Relaxed surfaces of CsNb2Ge2As2 (I4/mmm)

Miller indices refer to the conventional cell with roughly a = 3.5 Å, c = 24.1 Å. A slab's termination, or an adsorbate's site, needn't be the most stable one. Unless it was free, the lattice is the bulk crystal's, which may come from another functional.

A (001) slab (4 As, 2 Cs, 4 Ge and 4 Nb atoms), relaxed in r2SCAN+rVV10:
14
Lattice="5.0262 0 0 0 5.0262 0 0 0 28.2426" pbc="T T F"
Cs 0 0 8.362
As 2.513 0 10.967
As 0 2.513 10.969
Nb 2.513 2.513 12.05
Nb 0 0 12.101
Ge 1.26 1.257 14.121
Ge 3.766 1.257 14.121
Ge 1.26 3.77 14.121
Ge 3.766 3.77 14.121
Nb 0 2.513 16.142
Nb 2.513 0 16.193
As 0 0 17.273
As 2.513 2.513 17.275
Cs 0 2.513 19.881

A (112) slab (10 As, 5 Cs, 10 Ge and 10 Nb atoms), relaxed in r2SCAN+rVV10:
35
Lattice="5.0262 0 0 0 12.1258 0 0 0 27.8265" pbc="T T F"
Cs 0 11.42 7.814
As 2.513 8.044 8.287
Nb 0 7.378 8.71
Ge 1.274 5.052 8.817
Ge 3.752 5.052 8.817
As 2.513 1.848 9.528
Nb 0 2.779 9.936
Nb 2.513 6.799 10.808
As 0 7.886 11.114
Cs 2.513 10.657 11.057
Ge 1.256 4.549 11.407
Ge 3.77 4.549 11.407
As 0 1.156 12.011
Nb 2.513 2.248 12.227
Nb 0 6.233 13.203
As 2.513 7.336 13.423
Ge 1.257 3.98 13.913
Ge 3.769 3.98 13.913
Cs 0 10.042 13.913
As 2.513 0.623 14.404
Nb 0 1.726 14.623
Nb 2.513 5.711 15.599
As 0 6.803 15.815
Ge 1.256 3.41 16.419
Ge 3.77 3.41 16.419
As 0 0.073 16.712
Cs 2.513 9.428 16.769
Nb 2.513 1.16 17.019
Nb 0 5.18 17.891
As 2.513 6.111 18.298
Ge 1.274 2.907 19.009
Ge 3.752 2.907 19.009
Nb 0 0.582 19.117
As 2.513 12.041 19.54
Cs 0 8.665 20.013

A (110) slab (20 As, 10 Cs, 20 Ge and 20 Nb atoms), relaxed in r2SCAN+rVV10 with the first 18 atoms held:
70
Lattice="10.0524 0 0 -2.5131 11.8626 0 0 0 28.9455" pbc="T T F"
Ge -1.257 5.931 13.216
Ge 1.257 5.931 13.216
Ge 3.77 5.931 13.216
Ge 6.283 5.931 13.216
Cs 0 0 14.473
Cs 5.026 0 14.473
As 2.513 2.764 14.473
As 7.539 2.764 14.473
Nb 0 3.89 14.473
Nb 5.026 3.89 14.473
Nb 2.513 7.973 14.473
Nb 7.539 7.973 14.473
As 0 9.099 14.473
As 5.026 9.099 14.473
Ge -1.257 5.931 15.729
Ge 1.257 5.931 15.729
Ge 3.77 5.931 15.729
Ge 6.283 5.931 15.729
Cs 4.983 0.066 8.02
Ge -1.205 5.685 8.161
Ge 6.217 5.697 8.159
Cs -2.466 11.781 8.218
As 7.537 3.294 9.182
As 2.514 3.116 9.296
As 0.048 8.739 9.253
As 4.977 8.739 9.252
Nb 7.54 7.882 9.613
Nb 0.044 3.812 9.781
Nb 4.978 3.816 9.781
Nb 2.512 8.188 9.879
Ge 1.285 5.952 10.537
Ge 3.745 5.956 10.535
Ge -1.228 5.914 10.699
Ge 6.255 5.916 10.701
Cs 2.525 0.001 11.522
Cs 7.529 0.003 11.458
As 7.537 9.085 11.93
Nb 2.516 3.887 12.013
Nb 7.54 3.882 12.031
Nb -0.014 7.986 12.007
Nb 5.039 7.983 12.009
As -0.013 2.701 12.053
As 5.042 2.707 12.057
As 2.514 9.189 12.121
As -0.001 2.673 16.825
Nb 2.528 3.876 16.939
Nb 7.526 3.88 16.936
Nb -0.003 7.975 16.933
Nb 5.025 7.98 16.914
As 2.526 9.162 16.893
As 7.524 9.156 16.889
As 5.029 2.778 17.015
Cs 2.501 -0.001 17.423
Cs 5.036 11.86 17.487
Ge 3.742 5.948 18.247
Ge 6.31 5.946 18.245
Ge -1.232 5.907 18.41
Ge 1.228 5.911 18.408
Nb 0.001 3.675 19.066
Nb 7.587 8.047 19.165
Nb 2.469 8.05 19.164
Nb 5.025 3.981 19.333
As 0 8.747 19.649
As 2.465 3.123 19.692
As 7.588 3.124 19.693
As 5.028 8.568 19.763
Cs 4.979 0.082 20.728
Ge 3.718 6.177 20.785
Ge 6.348 6.165 20.786
Cs -2.47 11.797 20.925

A (110) slab (28 As, 14 Cs, 28 Ge and 28 Nb atoms), relaxed in r2SCAN+rVV10 with the first 18 atoms held:
98
Lattice="10.0524 0 0 -2.5131 11.8626 0 0 0 33.9716" pbc="T T F"
Ge -1.257 5.931 15.729
Ge 1.257 5.931 15.729
Ge 3.77 5.931 15.729
Ge 6.283 5.931 15.729
Cs 2.513 0 16.986
Cs 7.539 0 16.986
As 0 2.764 16.986
As 5.026 2.764 16.986
Nb 2.513 3.89 16.986
Nb 7.539 3.89 16.986
Nb 0 7.973 16.986
Nb 5.026 7.973 16.986
As 2.513 9.099 16.986
As 7.539 9.099 16.986
Ge -1.257 5.931 18.242
Ge 1.257 5.931 18.242
Ge 3.77 5.931 18.242
Ge 6.283 5.931 18.242
Cs 4.968 0.055 7.957
Ge 6.217 5.678 8.163
Ge 8.846 5.676 8.166
Cs -2.463 11.758 8.153
As 7.537 3.278 9.187
As 0.049 8.741 9.243
As 4.972 8.736 9.238
As 2.512 3.108 9.283
Nb 7.536 7.87 9.599
Nb 0.043 3.799 9.78
Nb 4.978 3.802 9.785
Nb 2.511 8.196 9.884
Ge 1.278 5.949 10.5
Ge 3.741 5.953 10.503
Ge -1.233 5.906 10.704
Ge 6.253 5.909 10.705
Cs 7.516 0.013 11.381
Cs 2.533 -0.001 11.462
As 7.534 9.061 11.919
Nb 2.51 3.886 12.003
Nb 7.536 3.882 12.048
Nb -0.013 7.976 11.998
Nb 5.034 7.98 12.003
As -0.018 2.714 12.065
As 5.037 2.717 12.069
As 2.514 9.171 12.141
Ge -1.252 5.928 13.227
Ge 1.262 5.936 13.159
Ge 3.762 5.935 13.159
Ge 6.276 5.928 13.227
Cs 7.531 11.824 14.321
Cs 5.032 0.021 14.393
As 2.51 2.767 14.489
As 7.54 2.753 14.509
Nb 0.001 3.889 14.502
Nb 5.023 3.894 14.503
Nb 2.513 7.964 14.521
Nb 7.539 7.962 14.484
As -0.013 9.085 14.481
As 5.038 9.086 14.483
As 2.501 2.777 19.488
As 7.552 2.777 19.491
Nb 0.001 3.9 19.488
Nb 5.026 3.898 19.45
Nb 2.517 7.968 19.469
Nb 7.538 7.974 19.469
As 0 9.11 19.462
As 5.03 9.096 19.483
Cs 2.508 11.842 19.579
Cs 0.008 0.038 19.651
Ge 1.264 5.934 20.745
Ge 8.791 5.935 20.745
Ge 3.777 5.928 20.813
Ge 6.277 5.926 20.813
As 5.025 2.691 21.831
Nb 0.003 7.98 21.924
As 2.502 9.146 21.902
As 7.557 9.148 21.907
Nb 2.505 3.883 21.969
Nb 7.553 3.886 21.973
Nb 5.029 7.977 21.968
As 0.006 2.801 22.053
Cs 7.52 0.001 22.51
Cs 0.024 11.85 22.59
Ge 1.286 5.954 23.267
Ge 8.772 5.957 23.268
Ge 3.798 5.91 23.469
Ge 6.261 5.913 23.472
Nb 5.028 3.666 24.088
Nb 2.561 8.06 24.186
Nb 7.496 8.064 24.192
Nb 0.003 3.992 24.372
As 2.567 3.127 24.734
As 7.491 3.121 24.728
As 5.028 8.755 24.689
As 0.002 8.585 24.784
Cs 10.002 0.105 25.819
Ge -1.306 6.187 25.806
Ge 1.322 6.185 25.808
Cs 2.572 11.807 26.015

A (215) slab (14 As, 7 Cs, 14 Ge and 14 Nb atoms), relaxed in r2SCAN+rVV10:
49
Lattice="7.9471 0 0 -3.9735 12.5104 0 0 0 26.1763" pbc="T T F"
Cs 4.538 3.859 6.409
Ge 5.572 6.677 8.103
As -0.42 3.631 8.314
Ge 0.016 6.758 8.691
Nb 4.186 8.939 8.657
As -1.371 9.611 8.665
Cs 1.972 0.606 9.08
Ge 2.388 7.121 9.441
Nb 1.493 4.62 9.475
As 3.964 4.057 9.855
Nb 0.826 9.352 9.969
As 3.168 10.675 10.168
Nb -1.618 5.18 10.428
Ge 4.767 7.296 10.478
Cs 6.453 1.482 11.096
Ge -0.746 7.574 11.151
Nb -2.378 9.805 11.307
As -0.051 11.14 11.679
As 0.721 4.341 11.788
Nb 3.202 5.704 11.943
Ge 1.604 7.848 11.945
Ge 3.963 8.169 12.737
Nb 2.397 10.344 12.737
As 5.562 4.907 13.008
Cs 3.179 2.019 13.088
As -3.178 11.642 13.168
Nb -0.013 6.205 13.439
Ge -1.579 8.38 13.439
Ge 0.78 8.701 14.231
Nb -0.817 10.845 14.234
As 1.664 12.208 14.388
As 2.435 5.409 14.497
Nb 4.762 6.744 14.869
Ge 3.13 8.975 15.026
Cs -0.095 2.557 15.08
Ge -2.383 9.253 15.699
Nb 4.003 11.369 15.748
As -0.784 5.874 16.008
Nb 1.558 7.197 16.208
As -1.58 12.492 16.321
Ge -0.004 9.428 16.735
Nb 0.891 11.929 16.701
Cs 4.385 3.433 17.096
As 3.755 6.938 17.511
Nb -1.802 7.611 17.519
Ge 2.369 9.791 17.485
As 6.778 0.407 17.862
Ge 4.759 9.872 18.073
Cs 1.819 0.18 19.768

A (116) slab (10 As, 5 Cs, 10 Ge and 10 Nb atoms), relaxed in r2SCAN+rVV10 with the first 9 atoms held:
35
Lattice="5.0262 0 0 0 14.0556 0 0 0 26.1408" pbc="T T F"
As 2.513 3.635 11.588
As 0 9.648 12.432
Nb 2.513 10.599 13.036
Nb 2.513 1.337 13.105
Cs 0 5.968 13.07
Ge 1.257 12.996 13.07
Ge 3.77 12.996 13.07
As 0 2.287 13.709
As 2.513 8.3 14.553
Cs 0 9.204 8.004
As 0 12.581 8.29
Ge 1.236 1.638 8.583
Ge 3.79 1.638 8.583
Nb 2.513 13.188 8.917
As 0 4.652 9
Nb 2.513 3.877 9.147
As 2.513 10.95 10.337
Cs 2.513 7.439 10.7
Ge 1.257 0.323 10.894
Ge 3.769 0.323 10.894
Nb 0 11.925 10.914
Nb 0 2.653 11.017
Nb 0 9.283 15.124
Nb 0 0.01 15.227
Ge 1.257 11.612 15.247
Ge 3.769 11.612 15.247
Cs 2.513 4.496 15.441
As 2.513 0.986 15.804
Nb 2.513 8.058 16.993
As 0 7.284 17.141
Nb 2.513 12.803 17.224
Ge 1.236 10.297 17.558
Ge 3.79 10.297 17.558
As 0 13.41 17.851
Cs 0 2.732 18.137

A (217) slab (16 As, 8 Cs, 16 Ge and 16 Nb atoms), relaxed in r2SCAN+rVV10 with the first 22 atoms held:
56
Lattice="7.9471 0 0 0.7947 13.1022 0 0 0 27.3613" pbc="T T F"
Cs 7.947 3.374 11.522
Nb 3.974 12.28 11.735
Ge 5.563 10.094 11.882
As 5.563 0.534 11.976
As 7.152 6.889 12.507
Ge 7.947 10.431 12.601
Nb 1.589 8.246 12.749
Cs 4.768 4.049 12.961
Nb 0.795 12.954 13.174
Ge 2.384 10.769 13.321
As 2.384 1.209 13.415
As 3.974 7.564 13.946
Ge 4.768 11.106 14.04
Nb 6.358 8.921 14.188
Cs 1.589 4.724 14.4
Nb 4.768 0.527 14.613
Ge 7.152 11.444 14.76
As 7.152 1.884 14.854
As 0.795 8.239 15.385
Ge 1.589 11.781 15.479
Nb 3.179 9.595 15.627
Cs 6.358 5.399 15.839
Cs 6.735 7.168 6.227
Ge 1.618 8.553 8.077
As 1.014 5.05 8.227
Ge 4.038 8.739 8.761
Nb 3.003 6.315 8.943
Cs 3.601 2.311 8.964
Nb 2.544 11.04 9.094
As 4.905 11.87 9.162
As 5.528 5.878 9.41
Ge 6.385 9.034 9.477
Nb 7.909 6.906 10.008
Ge 0.77 9.424 10.345
Nb 7.133 11.661 10.435
As 1.565 12.92 10.563
Ge 3.192 9.705 11.131
As 2.381 6.253 11.313
Nb 4.787 7.615 11.379
Nb 1.571 1.158 15.982
As 3.977 2.52 16.048
Ge 3.96 12.17 16.23
As 5.588 8.955 16.798
Nb 7.966 10.214 16.926
Ge 6.382 12.451 17.016
Nb 6.396 1.867 17.354
Ge 8.715 12.841 17.884
As 0.83 2.895 17.952
As 2.248 10.005 18.199
Nb 4.608 10.835 18.267
Nb 3.355 2.458 18.418
Cs 2.757 6.462 18.397
Ge 2.32 0.034 18.601
As 5.344 3.723 19.134
Ge 4.74 0.22 19.284
Cs 7.569 1.605 21.134

A (3 1 10) slab (22 As, 11 Cs, 22 Ge and 22 Nb atoms), relaxed in r2SCAN+rVV10 with the first 25 atoms held:
77
Lattice="11.2389 0 0 0 13.1263 0 0 0 27.269" pbc="T T F"
As 3.372 12.553 11.771
Nb 10.115 6.883 11.969
Nb 8.991 11.535 12.253
As 4.496 5.866 12.451
Cs 2.248 2.887 12.619
Ge 5.058 9.45 12.619
Ge 10.677 9.45 12.619
As 0 13.034 12.786
Nb 6.743 7.365 12.985
Nb 5.619 12.017 13.268
As 1.124 6.347 13.467
Cs 10.115 3.368 13.635
Ge 1.686 9.931 13.635
Ge 7.305 9.931 13.635
As 7.867 0.389 13.802
Nb 3.372 7.846 14.001
Nb 2.248 12.498 14.284
As 8.991 6.828 14.483
Cs 6.743 3.849 14.65
Ge 3.934 10.412 14.65
Ge 9.553 10.412 14.65
As 4.496 0.87 14.818
Nb 0 8.327 15.016
Nb 10.115 12.979 15.3
As 5.619 7.309 15.498
Cs 5.912 0.53 7.461
As 7.066 3.967 8.39
Ge 1.66 7.537 8.388
Ge 7.24 7.63 8.352
Nb 0.171 9.85 8.538
As 2.471 10.764 8.769
Cs 1.555 1.487 8.929
Ge 9.58 8.015 9.216
Nb 8.715 5.489 9.336
Ge 3.976 7.931 9.263
As 3.51 4.643 9.365
Nb 7.908 10.147 9.393
As 10.079 11.612 9.767
Nb 5.585 5.922 10.066
As 11.159 5.111 10.179
Cs 9.159 1.788 10.356
Nb 4.496 10.642 10.354
Ge 6.134 8.498 10.494
Ge 0.561 8.41 10.558
As 6.737 12.045 10.776
Nb 2.229 6.376 10.944
Nb 1.135 11.062 11.235
Cs 5.628 2.334 11.324
Ge 2.851 8.92 11.521
Ge 8.449 8.93 11.548
As 7.8 5.411 11.63
As 1.191 1.325 15.639
Ge 0.542 10.932 15.721
Ge 6.14 10.943 15.748
Cs 3.363 4.402 15.945
Nb 7.856 8.8 16.034
Nb 6.762 0.36 16.325
As 2.254 7.817 16.493
Ge 8.43 11.452 16.711
Ge 2.857 11.364 16.775
Cs 11.071 4.948 16.913
Nb 4.495 9.22 16.915
As 9.071 1.625 17.09
Nb 3.407 0.814 17.203
As 10.151 8.25 17.502
Nb 0.276 1.247 17.933
As 5.481 2.093 17.904
Nb 1.083 9.715 17.876
Ge 5.015 11.931 18.006
Ge 10.65 11.847 18.053
Cs 7.436 5.249 18.34
As 6.52 9.099 18.5
Nb 8.82 10.012 18.731
As 1.925 2.769 18.879
Ge 1.751 12.232 18.917
Ge 7.331 12.325 18.881
Cs 3.079 6.206 19.808

A (110) slab (10 As, 5 Cs, 10 Ge and 10 Nb atoms), relaxed in r2SCAN+rVV10 with the first 14 atoms held:
35
Lattice="5.0262 0 0 -2.5131 11.8626 0 0 0 27.6889" pbc="T T F"
Ge -1.257 5.931 11.96
Ge 1.257 5.931 11.96
Cs 0 0 13.216
As 2.513 2.764 13.216
Nb 0 3.89 13.216
Nb 2.513 7.973 13.216
As 0 9.099 13.216
Ge -1.257 5.931 14.473
Ge 1.257 5.931 14.473
Cs 2.513 0 15.729
As 0 2.764 15.729
Nb 2.513 3.89 15.729
Nb 0 7.973 15.729
As 2.513 9.099 15.729
Cs 0 0 6.844
As 2.513 3.123 8.043
As 0 8.74 8.043
Nb 0 3.7 8.644
Nb 2.513 8.163 8.644
Ge -1.257 5.931 9.236
Ge 1.257 5.931 9.236
Cs 2.513 0 10.243
Nb 2.513 3.885 10.779
Nb 0 7.977 10.779
As 0 2.682 10.871
As 2.513 9.181 10.871
Ge -1.257 5.931 17.015
Ge 1.257 5.931 17.015
Nb 0 3.909 18.069
Nb 2.513 7.953 18.069
As 2.513 3.025 18.342
As 0 8.837 18.342
Cs 0 0 19.203
Ge -1.257 5.931 19.591
Ge 1.257 5.931 19.591

A (103) slab (8 As, 4 Cs, 8 Ge and 8 Nb atoms), relaxed in r2SCAN+rVV10 with the first 10 atoms held:
28
Lattice="3.554 0 0 -1.777 13.0054 0 0 0 28.5628" pbc="T T F"
Ge 1.777 3.953 12.269
As 1.777 0.336 12.591
Cs 1.777 10.092 13.079
As 0 6.842 13.567
Ge 0 3.225 13.889
Nb 0 0.634 14.673
Nb 1.777 5.087 14.726
Ge 1.777 2.496 15.51
As 0 11.884 15.833
Cs 1.777 8.635 16.321
Ge 1.777 4.498 6.781
Nb 0 3.44 8.384
Nb 1.777 6.06 8.912
As 1.777 1.736 9.426
Cs 1.777 11.562 9.371
As 0 7.851 9.885
Ge 0 4.787 10.521
Nb 0 2.066 11.479
Nb 1.777 6.527 11.581
As 0 5.556 16.709
Ge 0 1.799 17.267
Nb 1.777 3.766 17.816
Nb 1.777 12.278 17.767
Ge 1.777 1.118 19.035
As 0 5.22 19.132
As 0 10.785 19.152
Ge 1.777 12.245 20.49
Cs 1.777 8.081 20.626

A (213) slab (14 As, 7 Cs, 14 Ge and 14 Nb atoms), relaxed in r2SCAN+rVV10 with the first 19 atoms held:
49
Lattice="7.9471 0 0 -0.7947 12.0998 0 0 0 27.3131" pbc="T T F"
Ge 4.768 6.911 11.709
As 3.179 10.173 11.864
Cs 6.358 0.94 12.098
As 0.795 3.806 12.333
Ge 7.152 7.068 12.488
Nb 3.179 5.066 12.89
Nb 5.563 9.226 12.865
Ge 1.589 7.224 13.267
As 0 10.486 13.422
Cs 3.179 1.253 13.657
As 5.563 4.119 13.891
Ge 3.974 7.381 14.046
Nb 0 5.38 14.448
Nb 2.384 9.539 14.423
Ge 6.358 7.537 14.825
As 4.768 10.799 14.98
Cs 0 1.566 15.215
As 2.384 4.432 15.449
Ge 0.795 7.694 15.604
Cs 4.832 3.622 7.15
Ge 2.956 6.429 8.416
As 1.848 8.932 8.549
Nb 7.311 8.548 8.769
Ge 5.491 6.613 9.078
As 7.528 3.296 9.19
Cs 1.999 0.366 9.555
Ge -0.028 6.466 9.991
Nb 3.984 8.686 9.955
Nb 1.59 4.421 10.061
As 6.281 10.06 10.401
As 3.993 3.679 10.68
Ge 2.378 6.788 10.914
Nb 6.364 4.736 11.342
Nb 0.755 8.91 11.309
Nb 4.808 5.695 16.004
Nb 7.146 9.869 15.971
Ge 3.185 7.817 16.399
As 1.57 10.926 16.633
As 7.229 4.545 16.912
Ge 5.591 8.139 17.322
Nb 3.973 10.184 17.252
Nb 1.579 5.919 17.358
Cs 4.359 2.139 17.759
As 5.983 11.309 18.123
Ge 0.072 7.992 18.235
Nb 6.199 6.058 18.544
As 3.715 5.673 18.764
Ge 2.607 8.176 18.897
Cs 0.731 10.983 20.163
